Relaxed structures from a DFT study of the etch step (*O)2SiF2 + CF4(g) → (*O)SiF3 + *OCF3 (CF4 breaking the Si-O back bond; once the site has reacted with 1 HF) on α-cristobalite SiO2(101) with 4.9 F per nm²

They can include metastable forms, forms that only their symmetry keeps from distorting, and reference structures, such as a clean host or a free molecule. Many lattices were held, and may come from another functional. Learned potentials proposed many of the starting structures, and made any amorphous part.

A slab (9 F, 9 H, 56 O and 32 Si atoms), relaxed in r2SCAN+rVV10 with the first 40 atoms held:
106
Lattice="12.8567 0 0 -2.0524 12.6918 0 0 0 22.5" pbc="T T F"
H 7.08 2.814 6
H 3.353 5.987 6
H -0.375 9.16 6
H 8.755 12.333 6
H 1.73 0.184 6.474
H 10.859 3.357 6.474
H 7.132 6.53 6.474
H 3.405 9.703 6.474
O 5.86 1.102 7.332
O 2.133 4.275 7.332
O 11.262 7.448 7.332
O 7.535 10.621 7.332
Si 6.589 2.542 7.355
Si 2.862 5.715 7.355
Si -0.866 8.888 7.355
Si 8.264 12.061 7.355
Si 2.254 0.295 7.843
O 9.267 0.518 7.774
Si 11.383 3.467 7.843
O 5.539 3.691 7.774
Si 7.656 6.64 7.843
O 1.812 6.864 7.774
Si 3.929 9.813 7.843
O 10.941 10.037 7.774
O 0 2.816 7.898
O 9.129 5.989 7.898
O 5.402 9.162 7.898
O 1.675 12.335 7.898
Si 5.232 0.017 8.345
O 2.383 1.84 8.29
Si 1.505 3.19 8.345
O 11.512 5.013 8.29
Si 10.634 6.363 8.345
O 7.785 8.186 8.29
Si 6.907 9.536 8.345
O 4.058 11.358 8.29
O 7.806 2.577 8.414
O 4.078 5.75 8.414
O 0.351 8.923 8.414
O 9.481 12.096 8.414
Si 9.103 1.717 8.848
Si 5.378 4.892 8.847
Si 1.65 8.066 8.844
Si 10.78 11.239 8.845
O 10.407 2.673 8.867
O 6.683 5.844 8.867
O 2.954 9.019 8.867
O -0.772 12.193 8.867
O 5.263 0.647 9.832
O 1.532 3.818 9.834
O 10.668 6.993 9.833
O 6.923 10.176 9.829
O 8.896 1.123 10.333
O 5.182 4.302 10.338
O 1.443 7.48 10.332
O 10.589 10.646 10.333
O 5.815 8.272 11.247
Si 4.694 0.413 11.318
O 0.171 2.13 11.298
Si 0.942 3.55 11.311
O 9.307 5.343 11.33
Si 10.102 6.751 11.324
Si 6.369 9.802 11.296
O 2 11.629 11.405
O 3.544 1.509 11.638
O -0.091 4.723 11.703
O 9.085 7.935 11.717
O 5.155 10.806 11.667
Si 9.498 1.315 11.818
Si 5.767 4.386 11.844
O 3.549 6.977 11.849
Si 2.068 7.622 11.817
Si -1.667 10.83 11.824
O 10.945 0.609 11.929
O 7.251 3.746 11.911
O -0.187 10.186 11.906
O 9.695 2.885 12.165
O -1.532 12.389 12.222
Si 12.458 1.012 12.308
Si 8.757 4.184 12.3
Si 5.069 7.289 12.28
O 2.2 9.169 12.264
Si 1.325 10.516 12.35
O 5.869 0.655 12.387
O 2.142 3.574 12.394
O 5.886 5.911 12.356
O 11.319 6.773 12.386
O 7.566 9.944 12.377
H 4.79 10.676 12.553
Si 3.432 2.679 12.75
O 4.768 3.569 12.804
Si -0.232 5.916 12.783
O 1.089 6.835 12.825
Si 8.892 9.128 12.788
O 10.191 10.079 12.839
O 8.498 0.633 12.877
Si 7.022 0.542 13.482
F 5.074 7.989 13.695
F 12.518 1.586 13.772
F 8.802 4.709 13.782
F 1.351 11.046 13.832
F 3.235 2.036 14.168
F -0.434 5.316 14.217
F 8.695 8.527 14.224
F 4.817 11.851 14.229
F 6.827 1.679 14.544

A slab (9 F, 9 H, 56 O and 32 Si atoms), relaxed in r2SCAN+rVV10 with the first 40 atoms held:
106
Lattice="12.8567 0 0 -2.0524 12.6918 0 0 0 22.5" pbc="T T F"
H 7.08 2.814 6
H 3.353 5.987 6
H -0.375 9.16 6
H 8.755 12.333 6
H 1.73 0.184 6.474
H 10.859 3.357 6.474
H 7.132 6.53 6.474
H 3.405 9.703 6.474
O 5.86 1.102 7.332
O 2.133 4.275 7.332
O 11.262 7.448 7.332
O 7.535 10.621 7.332
Si 6.589 2.542 7.355
Si 2.862 5.715 7.355
Si -0.866 8.888 7.355
Si 8.264 12.061 7.355
Si 2.254 0.295 7.843
O 9.267 0.518 7.774
Si 11.383 3.467 7.843
O 5.539 3.691 7.774
Si 7.656 6.64 7.843
O 1.812 6.864 7.774
Si 3.929 9.813 7.843
O 10.941 10.037 7.774
O 0 2.816 7.898
O 9.129 5.989 7.898
O 5.402 9.162 7.898
O 1.675 12.335 7.898
Si 5.232 0.017 8.345
O 2.383 1.84 8.29
Si 1.505 3.19 8.345
O 11.512 5.013 8.29
Si 10.634 6.363 8.345
O 7.785 8.186 8.29
Si 6.907 9.536 8.345
O 4.058 11.358 8.29
O 7.806 2.577 8.414
O 4.078 5.75 8.414
O 0.351 8.923 8.414
O 9.481 12.096 8.414
Si 9.103 1.717 8.847
Si 5.378 4.891 8.847
Si 1.65 8.066 8.844
Si 10.78 11.239 8.843
O 10.407 2.674 8.866
O 6.682 5.845 8.867
O 2.954 9.022 8.872
O -0.772 12.194 8.867
O 5.261 0.64 9.836
O 1.529 3.822 9.833
O 10.652 6.991 9.835
O 6.945 10.156 9.833
O 8.895 1.12 10.328
O 5.174 4.297 10.333
O 1.447 7.479 10.333
O 10.592 10.644 10.329
Si 4.699 0.429 11.329
O 0.161 2.15 11.303
Si 0.937 3.567 11.312
O 9.293 5.337 11.337
Si 10.07 6.755 11.324
O 5.714 8.328 11.279
Si 6.328 9.834 11.292
O 2.008 11.637 11.422
O 3.55 1.526 11.641
O 5.128 10.873 11.621
O -0.085 4.754 11.697
O 9.049 7.944 11.705
Si 9.49 1.296 11.819
Si 5.76 4.397 11.837
Si 2.053 7.631 11.825
H 4.268 10.468 11.783
Si -1.678 10.834 11.823
O 10.948 0.61 11.916
O 7.237 3.747 11.908
O 3.519 6.961 11.898
O -0.195 10.188 11.917
O 9.669 2.866 12.181
O 2.219 9.193 12.232
O -1.532 12.395 12.212
Si 12.455 1.019 12.304
Si 8.742 4.174 12.307
O 5.893 5.932 12.318
Si 5.043 7.291 12.312
O 5.869 0.651 12.401
O 2.133 3.584 12.398
O 11.285 6.784 12.389
O 7.529 9.975 12.365
Si 1.315 10.526 12.359
Si 3.429 2.696 12.755
O 4.754 3.603 12.807
Si -0.258 5.939 12.781
O 1.043 6.89 12.834
Si 8.854 9.148 12.769
O 10.163 10.088 12.824
O 8.505 0.562 12.85
Si 7.036 0.508 13.487
F 5.069 7.938 13.747
F 12.514 1.585 13.771
F 8.787 4.704 13.787
F 1.342 11.033 13.846
F 3.236 2.049 14.17
F -0.453 5.326 14.21
F 8.652 8.548 14.205
F 4.806 11.881 14.313
F 6.894 1.717 14.483

A slab (1 C, 13 F, 9 H, 56 O and 32 Si atoms), relaxed in r2SCAN+rVV10 with the first 40 atoms held:
111
Lattice="12.8567 0 0 -2.0524 12.6918 0 0 0 25" pbc="T T F"
H 7.08 2.814 6
H 3.353 5.987 6
H -0.375 9.16 6
H 8.755 12.333 6
H 1.73 0.184 6.474
H 10.859 3.357 6.474
H 7.132 6.53 6.474
H 3.405 9.703 6.474
O 5.86 1.102 7.332
O 2.133 4.275 7.332
O 11.262 7.448 7.332
O 7.535 10.621 7.332
Si 6.589 2.542 7.355
Si 2.862 5.715 7.355
Si -0.866 8.888 7.355
Si 8.264 12.061 7.355
Si 2.254 0.295 7.843
O 9.267 0.518 7.774
Si 11.383 3.467 7.843
O 5.539 3.691 7.774
Si 7.656 6.64 7.843
O 1.812 6.864 7.774
Si 3.929 9.813 7.843
O 10.941 10.037 7.774
O 0 2.816 7.898
O 9.129 5.989 7.898
O 5.402 9.162 7.898
O 1.675 12.335 7.898
Si 5.232 0.017 8.345
O 2.383 1.84 8.29
Si 1.505 3.19 8.345
O 11.512 5.013 8.29
Si 10.634 6.363 8.345
O 7.785 8.186 8.29
Si 6.907 9.536 8.345
O 4.058 11.358 8.29
O 7.806 2.577 8.414
O 4.078 5.75 8.414
O 0.351 8.923 8.414
O 9.481 12.096 8.414
Si 9.104 1.717 8.848
Si 5.378 4.892 8.847
Si 1.65 8.067 8.843
Si 10.78 11.239 8.844
O 10.408 2.674 8.867
O 6.684 5.844 8.868
O 2.955 9.019 8.868
O -0.772 12.193 8.868
O 5.261 0.645 9.833
O 1.534 3.823 9.833
O 10.658 6.986 9.838
O 6.927 10.172 9.83
O 8.902 1.125 10.335
O 5.177 4.302 10.337
O 1.44 7.481 10.331
O 10.585 10.644 10.33
O 5.826 8.25 11.239
Si 4.688 0.401 11.315
O 0.177 2.114 11.271
Si 0.94 3.539 11.305
O 9.317 5.316 11.339
Si 10.097 6.733 11.33
Si 6.367 9.785 11.291
O 2.001 11.613 11.394
O 3.534 1.49 11.64
O 5.135 10.774 11.646
O -0.099 4.704 11.707
O 9.073 7.908 11.735
Si 9.494 1.294 11.827
Si 5.758 4.376 11.845
O 3.548 6.975 11.842
Si 2.066 7.615 11.815
Si -1.671 10.818 11.821
O 10.951 0.612 11.937
O 7.242 3.739 11.91
O -0.19 10.175 11.898
O 9.668 2.858 12.209
O -1.534 12.375 12.225
Si 12.469 1.008 12.299
Si 8.745 4.17 12.314
Si 5.069 7.28 12.276
O 2.194 9.159 12.275
Si 1.32 10.508 12.345
O 5.861 0.645 12.388
O 2.134 3.558 12.394
O 5.874 5.898 12.369
O 11.32 6.763 12.386
O 7.56 9.934 12.375
H 4.735 10.616 12.511
Si 3.424 2.663 12.75
O 4.76 3.553 12.799
Si -0.233 5.902 12.781
O 1.091 6.817 12.819
Si 8.884 9.116 12.792
O 10.189 10.059 12.831
O 8.492 0.561 12.851
Si 7.021 0.481 13.47
F 5.071 7.995 13.684
F 12.57 1.61 13.751
F 8.776 4.713 13.79
F 1.343 11.052 13.823
F 3.23 2.024 14.17
F -0.432 5.31 14.219
F 8.685 8.533 14.235
F 4.783 11.777 14.186
F 6.86 1.598 14.558
F 8.824 12.089 14.717
F 10.142 1.387 15.173
C 10.293 0.156 15.643
F 7.049 12.341 15.928
F 11.042 0.182 16.727

A slab (1 C, 13 F, 9 H, 56 O and 32 Si atoms), relaxed in r2SCAN+rVV10 with the first 40 atoms held:
111
Lattice="12.8567 0 0 -2.0524 12.6918 0 0 0 25" pbc="T T F"
H 7.08 2.814 6
H 3.353 5.987 6
H -0.375 9.16 6
H 8.755 12.333 6
H 1.73 0.184 6.474
H 10.859 3.357 6.474
H 7.132 6.53 6.474
H 3.405 9.703 6.474
O 5.86 1.102 7.332
O 2.133 4.275 7.332
O 11.262 7.448 7.332
O 7.535 10.621 7.332
Si 6.589 2.542 7.355
Si 2.862 5.715 7.355
Si -0.866 8.888 7.355
Si 8.264 12.061 7.355
Si 2.254 0.295 7.843
O 9.267 0.518 7.774
Si 11.383 3.467 7.843
O 5.539 3.691 7.774
Si 7.656 6.64 7.843
O 1.812 6.864 7.774
Si 3.929 9.813 7.843
O 10.941 10.037 7.774
O 0 2.816 7.898
O 9.129 5.989 7.898
O 5.402 9.162 7.898
O 1.675 12.335 7.898
Si 5.232 0.017 8.345
O 2.383 1.84 8.29
Si 1.505 3.19 8.345
O 11.512 5.013 8.29
Si 10.634 6.363 8.345
O 7.785 8.186 8.29
Si 6.907 9.536 8.345
O 4.058 11.358 8.29
O 7.806 2.577 8.414
O 4.078 5.75 8.414
O 0.351 8.923 8.414
O 9.481 12.096 8.414
Si 5.375 4.891 8.848
Si 1.648 8.062 8.846
Si 10.772 11.238 8.838
Si 9.1 1.712 8.855
O 10.409 2.662 8.856
O 6.681 5.841 8.864
O 2.954 9.022 8.875
O -0.772 12.184 8.867
O 1.58 3.899 9.795
O 10.7 7.055 9.805
O 6.932 10.145 9.836
O 5.261 0.571 9.877
O 5.167 4.292 10.334
O 1.452 7.454 10.328
O 10.488 10.655 10.31
O 8.939 1.14 10.373
O 9.105 5.607 11.233
O 5.785 8.217 11.25
Si 4.635 0.3 11.342
O 0.417 2.153 11.269
Si 1.072 3.623 11.296
Si 10.071 6.896 11.279
Si 6.274 9.769 11.263
O 1.785 11.582 11.334
O 4.958 10.685 11.512
H 4.127 10.201 11.6
O 3.583 1.483 11.675
Si 9.714 1.577 11.722
O -0.03 4.719 11.719
O 9.156 8.162 11.65
O 11.122 0.811 11.842
O 9.887 3.184 11.753
O 7.314 3.765 11.803
Si 5.81 4.352 11.819
Si 2.022 7.622 11.832
O -0.348 10.016 11.806
Si -1.747 10.83 11.785
O 3.511 7.004 11.926
Si 8.795 4.314 12.123
O -1.423 12.377 12.113
O 2.104 9.188 12.232
Si 12.66 1.052 12.258
O 2.31 3.686 12.334
Si 5.055 7.252 12.319
Si 1.122 10.468 12.295
O 5.856 5.867 12.366
O 11.257 6.732 12.362
O 7.422 10.008 12.375
O 5.763 0.283 12.511
Si 3.506 2.685 12.753
O 4.907 3.468 12.812
Si -0.277 5.912 12.778
O 1.018 6.868 12.836
Si 8.801 9.27 12.771
O 10.043 10.294 12.867
O 8.827 1.196 13.054
F 8.905 4.696 13.645
F -0.072 1.569 13.736
F 5.12 7.94 13.733
F 0.918 11.056 13.741
F 3.392 10.795 13.93
Si 4.123 12.185 13.851
F 5.629 11.811 13.999
F 3.213 2.095 14.175
F -0.499 5.314 14.208
F 8.621 8.58 14.167
C 9.351 1.25 14.303
F 10.187 2.298 14.446
F 10.053 0.151 14.598
F 5.741 0.356 15.08
F 8.374 1.392 15.191

A slab (1 C, 13 F, 9 H, 56 O and 32 Si atoms), relaxed in r2SCAN+rVV10 with the first 40 atoms held:
111
Lattice="12.8567 0 0 -2.0524 12.6918 0 0 0 25" pbc="T T F"
H 7.08 2.814 6
H 3.353 5.987 6
H -0.375 9.16 6
H 8.755 12.333 6
H 1.73 0.184 6.474
H 10.859 3.357 6.474
H 7.132 6.53 6.474
H 3.405 9.703 6.474
O 5.86 1.102 7.332
O 2.133 4.275 7.332
O 11.262 7.448 7.332
O 7.535 10.621 7.332
Si 6.589 2.542 7.355
Si 2.862 5.715 7.355
Si -0.866 8.888 7.355
Si 8.264 12.061 7.355
Si 2.254 0.295 7.843
O 9.267 0.518 7.774
Si 11.383 3.467 7.843
O 5.539 3.691 7.774
Si 7.656 6.64 7.843
O 1.812 6.864 7.774
Si 3.929 9.813 7.843
O 10.941 10.037 7.774
O 0 2.816 7.898
O 9.129 5.989 7.898
O 5.402 9.162 7.898
O 1.675 12.335 7.898
Si 5.232 0.017 8.345
O 2.383 1.84 8.29
Si 1.505 3.19 8.345
O 11.512 5.013 8.29
Si 10.634 6.363 8.345
O 7.785 8.186 8.29
Si 6.907 9.536 8.345
O 4.058 11.358 8.29
O 7.806 2.577 8.414
O 4.078 5.75 8.414
O 0.351 8.923 8.414
O 9.481 12.096 8.414
Si 9.102 1.717 8.846
Si 5.379 4.892 8.847
Si 1.65 8.067 8.843
Si 10.78 11.239 8.845
O 10.408 2.673 8.866
O 6.683 5.845 8.867
O 2.955 9.019 8.868
O -0.772 12.193 8.868
O 5.269 0.644 9.834
O 1.531 3.815 9.836
O 10.663 6.992 9.835
O 6.921 10.176 9.83
O 8.891 1.122 10.328
O 5.183 4.299 10.336
O 1.442 7.479 10.33
O 10.587 10.647 10.332
O 5.826 8.26 11.244
Si 4.702 0.4 11.319
O 0.192 2.11 11.304
Si 0.949 3.537 11.314
O 9.323 5.317 11.325
Si 10.103 6.733 11.325
Si 6.376 9.792 11.298
O 2.012 11.614 11.395
O 3.55 1.492 11.644
O -0.091 4.702 11.713
O 9.072 7.9 11.736
O 5.156 10.787 11.678
Si 9.503 1.299 11.81
Si 5.771 4.376 11.842
O 3.554 6.97 11.836
Si 2.072 7.612 11.813
Si -1.662 10.812 11.822
O 10.953 0.599 11.899
O 7.255 3.736 11.905
O -0.178 10.177 11.887
O 9.695 2.864 12.18
O -1.536 12.367 12.243
Si 12.459 0.994 12.306
Si 8.761 4.167 12.301
Si 5.073 7.279 12.274
O 2.204 9.157 12.27
Si 1.33 10.506 12.341
O 5.873 0.633 12.397
O 2.153 3.568 12.392
O 5.887 5.9 12.359
O 11.325 6.761 12.382
O 7.577 9.935 12.372
H 4.78 10.636 12.555
Si 3.438 2.667 12.751
O 4.776 3.555 12.801
Si -0.228 5.904 12.783
O 1.096 6.819 12.819
Si 8.895 9.109 12.793
O 10.211 10.034 12.829
O 8.507 0.595 12.856
Si 7.04 0.529 13.479
F 5.071 7.985 13.686
F 12.497 1.578 13.77
F 8.8 4.703 13.779
F 1.35 11.046 13.82
F 3.238 2.03 14.171
F -0.434 5.315 14.222
F 8.69 8.531 14.238
F 4.838 11.853 14.255
F 6.865 1.686 14.523
F 8.83 11.919 14.619
F 9.954 0.977 15.496
C 8.558 12.547 15.764
F 11.736 0.136 16.39
F 7.804 11.765 16.517

A slab (1 C, 13 F, 9 H, 56 O and 32 Si atoms), relaxed in r2SCAN+rVV10 with the first 40 atoms held:
111
Lattice="12.8567 0 0 -2.0524 12.6918 0 0 0 25" pbc="T T F"
H 7.08 2.814 6
H 3.353 5.987 6
H -0.375 9.16 6
H 8.755 12.333 6
H 1.73 0.184 6.474
H 10.859 3.357 6.474
H 7.132 6.53 6.474
H 3.405 9.703 6.474
O 5.86 1.102 7.332
O 2.133 4.275 7.332
O 11.262 7.448 7.332
O 7.535 10.621 7.332
Si 6.589 2.542 7.355
Si 2.862 5.715 7.355
Si -0.866 8.888 7.355
Si 8.264 12.061 7.355
Si 2.254 0.295 7.843
O 9.267 0.518 7.774
Si 11.383 3.467 7.843
O 5.539 3.691 7.774
Si 7.656 6.64 7.843
O 1.812 6.864 7.774
Si 3.929 9.813 7.843
O 10.941 10.037 7.774
O 0 2.816 7.898
O 9.129 5.989 7.898
O 5.402 9.162 7.898
O 1.675 12.335 7.898
Si 5.232 0.017 8.345
O 2.383 1.84 8.29
Si 1.505 3.19 8.345
O 11.512 5.013 8.29
Si 10.634 6.363 8.345
O 7.785 8.186 8.29
Si 6.907 9.536 8.345
O 4.058 11.358 8.29
O 7.806 2.577 8.414
O 4.078 5.75 8.414
O 0.351 8.923 8.414
O 9.481 12.096 8.414
Si 9.104 1.717 8.846
Si 5.378 4.892 8.847
Si 1.65 8.067 8.844
Si 10.78 11.239 8.845
O 10.407 2.674 8.865
O 6.683 5.844 8.867
O 2.955 9.019 8.868
O -0.772 12.193 8.868
O 5.264 0.643 9.835
O 1.53 3.816 9.835
O 10.665 6.991 9.834
O 6.919 10.176 9.829
O 8.906 1.115 10.328
O 5.177 4.303 10.336
O 1.44 7.483 10.333
O 10.588 10.645 10.332
O 5.805 8.269 11.243
Si 4.685 0.409 11.317
O 0.159 2.134 11.3
Si 0.934 3.552 11.31
O 9.291 5.347 11.331
Si 10.092 6.752 11.323
Si 6.356 9.8 11.293
O 1.983 11.627 11.395
O 3.537 1.509 11.631
O -0.096 4.729 11.695
O 9.078 7.941 11.71
O 5.135 10.8 11.657
Si 9.494 1.314 11.817
Si 5.757 4.385 11.845
Si 2.06 7.624 11.819
Si -1.675 10.83 11.826
O 7.239 3.743 11.913
O 3.539 6.978 11.855
O -0.198 10.18 11.917
O 10.941 0.613 11.953
O 9.684 2.887 12.153
O -1.534 12.39 12.218
Si 12.457 1.013 12.315
Si 8.745 4.183 12.3
Si 5.062 7.288 12.28
O 2.193 9.171 12.268
Si 1.316 10.517 12.35
O 5.847 0.641 12.403
O 2.131 3.572 12.397
O 5.877 5.91 12.358
O 11.306 6.772 12.388
O 7.549 9.944 12.377
H 4.744 10.646 12.526
Si 3.422 2.675 12.747
O 4.756 3.569 12.802
Si -0.242 5.917 12.779
O 1.077 6.839 12.824
Si 8.879 9.131 12.784
O 10.174 10.088 12.839
O 8.481 0.62 12.852
Si 7.018 0.534 13.482
F 5.072 7.994 13.692
F 12.541 1.583 13.78
F 8.789 4.71 13.781
F 1.351 11.056 13.829
F 3.229 2.028 14.164
F -0.445 5.31 14.211
F 8.683 8.525 14.218
F 4.817 11.852 14.244
F 6.845 1.686 14.533
F 9.952 2.264 15.017
F 9.287 0.348 15.774
C 9.78 1.537 16.115
F 10.941 1.372 16.722
F 8.932 2.15 16.92

A slab (1 C, 13 F, 9 H, 56 O and 32 Si atoms), relaxed in r2SCAN+rVV10 with the first 40 atoms held:
111
Lattice="12.8567 0 0 -2.0524 12.6918 0 0 0 25" pbc="T T F"
H 7.08 2.814 6
H 3.353 5.987 6
H -0.375 9.16 6
H 8.755 12.333 6
H 1.73 0.184 6.474
H 10.859 3.357 6.474
H 7.132 6.53 6.474
H 3.405 9.703 6.474
O 5.86 1.102 7.332
O 2.133 4.275 7.332
O 11.262 7.448 7.332
O 7.535 10.621 7.332
Si 6.589 2.542 7.355
Si 2.862 5.715 7.355
Si -0.866 8.888 7.355
Si 8.264 12.061 7.355
Si 2.254 0.295 7.843
O 9.267 0.518 7.774
Si 11.383 3.467 7.843
O 5.539 3.691 7.774
Si 7.656 6.64 7.843
O 1.812 6.864 7.774
Si 3.929 9.813 7.843
O 10.941 10.037 7.774
O 0 2.816 7.898
O 9.129 5.989 7.898
O 5.402 9.162 7.898
O 1.675 12.335 7.898
Si 5.232 0.017 8.345
O 2.383 1.84 8.29
Si 1.505 3.19 8.345
O 11.512 5.013 8.29
Si 10.634 6.363 8.345
O 7.785 8.186 8.29
Si 6.907 9.536 8.345
O 4.058 11.358 8.29
O 7.806 2.577 8.414
O 4.078 5.75 8.414
O 0.351 8.923 8.414
O 9.481 12.096 8.414
Si 9.102 1.716 8.849
Si 5.378 4.892 8.847
Si 1.651 8.067 8.843
Si 10.78 11.239 8.844
O 10.407 2.673 8.866
O 6.683 5.845 8.867
O 2.956 9.019 8.868
O -0.772 12.193 8.868
O 5.262 0.644 9.833
O 1.535 3.824 9.831
O 10.658 6.989 9.836
O 6.929 10.176 9.828
O 8.898 1.123 10.336
O 5.179 4.302 10.337
O 1.44 7.482 10.331
O 10.586 10.645 10.331
O 5.823 8.265 11.244
Si 4.697 0.412 11.32
O 0.176 2.12 11.271
Si 0.939 3.545 11.304
O 9.31 5.327 11.34
Si 10.096 6.741 11.328
Si 6.371 9.797 11.292
O 2.015 11.624 11.417
O 3.541 1.501 11.638
O 5.146 10.794 11.648
O -0.099 4.712 11.701
O 9.075 7.918 11.733
Si 9.496 1.301 11.825
Si 5.76 4.383 11.845
O 3.55 6.978 11.839
Si 2.067 7.618 11.815
Si -1.665 10.823 11.82
O 10.951 0.613 11.93
O 7.243 3.742 11.915
O -0.182 10.185 11.892
O 9.676 2.867 12.194
O -1.532 12.381 12.223
Si 12.467 1.011 12.296
Si 8.747 4.175 12.312
Si 5.069 7.287 12.276
O 2.197 9.162 12.272
O 5.874 0.672 12.384
O 2.134 3.566 12.392
O 5.881 5.907 12.36
O 11.32 6.769 12.384
O 7.566 9.945 12.374
Si 1.325 10.512 12.353
H 4.751 10.644 12.517
Si 3.425 2.672 12.749
O 4.758 3.568 12.802
Si -0.234 5.907 12.779
O 1.09 6.822 12.818
Si 8.889 9.126 12.792
O 10.198 10.062 12.832
O 8.5 0.582 12.866
Si 7.025 0.503 13.476
F 12.562 1.614 13.747
F 5.069 7.995 13.687
F 8.785 4.71 13.791
F 1.339 11.042 13.835
F 3.232 2.029 14.167
F -0.44 5.311 14.214
F 8.687 8.544 14.236
F 4.779 11.798 14.187
F 6.86 1.617 14.567
F 8.882 12.038 14.719
F 10.182 1.301 15.28
C 10.328 0.045 15.678
F 7.083 12.208 15.909
F 11.056 0.005 16.777

A slab (1 C, 13 F, 9 H, 56 O and 32 Si atoms), relaxed in r2SCAN+rVV10 with the first 40 atoms held:
111
Lattice="12.8567 0 0 -2.0524 12.6918 0 0 0 25" pbc="T T F"
H 7.08 2.814 6
H 3.353 5.987 6
H -0.375 9.16 6
H 8.755 12.333 6
H 1.73 0.184 6.474
H 10.859 3.357 6.474
H 7.132 6.53 6.474
H 3.405 9.703 6.474
O 5.86 1.102 7.332
O 2.133 4.275 7.332
O 11.262 7.448 7.332
O 7.535 10.621 7.332
Si 6.589 2.542 7.355
Si 2.862 5.715 7.355
Si -0.866 8.888 7.355
Si 8.264 12.061 7.355
Si 2.254 0.295 7.843
O 9.267 0.518 7.774
Si 11.383 3.467 7.843
O 5.539 3.691 7.774
Si 7.656 6.64 7.843
O 1.812 6.864 7.774
Si 3.929 9.813 7.843
O 10.941 10.037 7.774
O 0 2.816 7.898
O 9.129 5.989 7.898
O 5.402 9.162 7.898
O 1.675 12.335 7.898
Si 5.232 0.017 8.345
O 2.383 1.84 8.29
Si 1.505 3.19 8.345
O 11.512 5.013 8.29
Si 10.634 6.363 8.345
O 7.785 8.186 8.29
Si 6.907 9.536 8.345
O 4.058 11.358 8.29
O 7.806 2.577 8.414
O 4.078 5.75 8.414
O 0.351 8.923 8.414
O 9.481 12.096 8.414
Si 1.651 8.065 8.845
Si 10.779 11.239 8.845
Si 9.1 1.713 8.851
O 10.405 2.671 8.871
Si 5.376 4.891 8.851
O 6.683 5.842 8.868
O 2.951 9.025 8.867
O -0.772 12.197 8.868
O 5.239 0.644 9.85
O 1.509 3.915 9.778
O 10.666 6.983 9.838
O 6.979 10.175 9.818
O 8.894 1.107 10.346
O 5.18 4.293 10.342
O 1.465 7.465 10.33
O 10.599 10.652 10.334
Si 1.099 3.63 11.303
Si 10.168 6.678 11.343
O 5.811 8.36 11.29
Si 6.439 9.851 11.307
Si 4.715 0.451 11.357
O 0.621 2.094 11.378
O 9.509 5.203 11.362
O 11.227 0.778 11.531
O 2.04 11.679 11.525
Si 9.696 1.231 11.741
O 5.249 10.85 11.717
O 3.635 1.572 11.785
O 7.328 3.778 11.793
Si 5.85 4.419 11.814
O -0.049 4.648 11.793
O 3.607 6.97 11.816
Si 2.125 7.607 11.802
O 9.08 7.781 11.789
O -0.101 10.152 11.802
Si -1.594 10.765 11.805
H 5.479 11.741 12.005
Si 12.658 1.01 12.233
O 2.409 3.877 12.205
O 2.262 9.154 12.239
O 6.059 0.666 12.312
O 9.669 2.742 12.299
Si 8.815 4.104 12.313
O 5.973 5.954 12.281
Si 5.111 7.311 12.287
O 7.715 9.955 12.306
O -1.459 12.308 12.276
O 11.415 6.777 12.365
Si 1.371 10.481 12.367
O 9.045 0.212 12.838
Si 3.512 2.857 12.773
Si -0.164 5.905 12.811
O 1.169 6.804 12.821
Si 8.967 9.054 12.78
O 10.332 9.907 12.795
O 4.936 3.596 12.864
C 6.106 0.679 13.655
F 12.475 1.595 13.683
F 5.102 7.905 13.743
F 8.778 4.66 13.783
F 1.294 10.922 13.874
F 6.876 1.681 14.083
F 4.563 12.227 14.131
F 4.895 0.814 14.216
F 3.005 2.434 14.194
F 8.709 8.556 14.244
F 9.021 12.001 14.192
F -0.391 5.368 14.266
Si 7.492 12.351 14.277
F 6.744 11.058 14.719
F 9.349 0.768 15.36
